Relaxed crystal structures

KRhF7 (R3), relaxed in r2SCAN:
{"group": "R3", "cell": {"a": 4.86, "c": 19.991}, "sites": [["Rh", "3a", 0, 0, 0], ["K", "3a", 0, 0, 0.5004], ["F", "3a", 0, 0, 0.1658], ["F", "9b", 0.3061, -0.002, 0.0546], ["F", "9b", 0.6933, 0.0046, 0.946]]}

CsRhF7 (R3), relaxed in r2SCAN:
{"group": "R3", "cell": {"a": 5.162, "c": 21.34}, "sites": [["Rh", "3a", 0, 0, 0], ["Cs", "3a", 0, 0, 0.5002], ["F", "3a", 0, 0, 0.158], ["F", "9b", 0.2996, 0.0196, 0.0506], ["F", "9b", 0.6988, 0.981, 0.9497]]}

BaRhF8 (P-1), relaxed in r2SCAN:
{"group": "P-1", "cell": {"a": 4.669, "b": 4.675, "c": 7.635, "alpha": 72.94, "beta": 73.03, "gamma": 61.8}, "sites": [["Ba", "1a", 0, 0, 0], ["Rh", "1h", 0.5, 0.5, 0.5], ["F", "2i", 0.136, 0.4403, 0.6549], ["F", "2i", 0.2311, 0.857, 0.3484], ["F", "2i", 0.3474, 0.3501, 0.997], ["F", "2i", 0.4505, 0.7716, 0.6498]]}

SrRhF8 (P-1), relaxed in r2SCAN:
{"group": "P-1", "cell": {"a": 5.76, "b": 4.645, "c": 6.391, "alpha": 87.68, "beta": 87.4, "gamma": 62.16}, "sites": [["Sr", "1a", 0, 0, 0], ["Rh", "1h", 0.5, 0.5, 0.5], ["F", "2i", 0.2658, 0.3457, 0.5548], ["F", "2i", 0.2502, 0.8392, 0.3327], ["F", "2i", 0.1826, 0.3905, 1.0423], ["F", "2i", 0.3696, 0.7584, 0.741]]}

NaRhF6 (R-3), relaxed in r2SCAN:
{"group": "R-3", "cell": {"a": 5.163, "c": 14.705}, "sites": [["Na", "3a", 0, 0, 0], ["Rh", "3b", 0, 0, 0.5], ["F", "18f", -0.0019, 0.2923, 0.5743]]}
